Relaxed point defects in HfMoC2 (R3m)

Each is one defect in a periodic cell, named by the atoms that it adds and removes. Nearby atoms may have rearranged, and its site needn't be the most stable one. Unless it was free, the lattice is the bulk crystal's, which may come from another functional.

One interstitial Be atom (BeC32Hf16Mo16), relaxed in r2SCAN with the lattice free:
65
Lattice="-6.2349 -3.5997 -5.4619 0 -7.1995 5.4619 -6.2349 3.5997 5.4619" pbc="T T T"
Be -6.232 -5.402 -3.896
Mo -6.232 -3.551 -2.523
C -6.232 -7.213 -1.303
C -7.8 -4.497 -1.303
C -4.664 -4.497 -1.303
C -9.339 -1.801 -1.331
C -6.232 -1.783 -1.292
C -3.125 -1.801 -1.331
Hf -7.793 -8.104 0.027
Hf -4.672 -8.104 0.027
Hf -9.353 -5.403 0.027
Hf -6.232 -5.402 0.033
Hf -3.112 -5.403 0.027
Hf -7.792 -2.7 0.027
Hf -4.673 -2.7 0.027
Hf -9.354 -0.005 0.005
Hf -3.11 -0.005 0.005
C -6.232 -9 1.547
C -7.793 -6.304 1.547
C -4.671 -6.304 1.547
C -9.347 -3.604 1.547
C -6.232 -3.6 1.547
C -3.117 -3.604 1.547
C -10.945 -0.924 1.51
C -7.798 -0.899 1.538
C -4.666 -0.899 1.538
C -1.519 -0.924 1.51
Mo -7.785 -8.106 2.9
Mo -4.679 -8.106 2.9
Mo -9.35 -5.396 2.9
Mo -6.232 -5.402 2.898
Mo -3.114 -5.396 2.9
Mo -10.863 -2.729 2.939
Mo -7.797 -2.706 2.9
Mo -4.668 -2.706 2.9
Mo -1.601 -2.729 2.939
Mo -9.349 -0.002 2.898
Mo -6.232 -0.004 2.876
Mo -3.115 -0.002 2.898
C -10.902 -6.294 4.131
C -7.792 -6.303 4.14
C -4.672 -6.303 4.14
C -1.563 -6.294 4.131
C -6.232 -3.601 4.14
C -7.794 -0.913 4.131
C -4.67 -0.913 4.131
C -6.232 1.797 4.055
C -9.333 -3.612 4.17
C -3.131 -3.612 4.17
Hf -7.8 0.892 5.414
Hf -4.665 0.892 5.414
Hf -6.232 -7.195 5.465
Hf -7.784 -4.506 5.465
Hf -4.68 -4.506 5.465
Hf -6.232 -1.798 5.467
C -9.35 -5.41 7
C -6.232 -5.402 6.983
C -3.114 -5.41 7
C -7.784 -2.698 7
C -4.68 -2.698 7
C -6.232 0.04 6.972
Mo -7.792 -4.502 8.338
Mo -4.672 -4.502 8.338
Mo -6.232 -1.803 8.36
Hf -6.232 -3.592 10.875
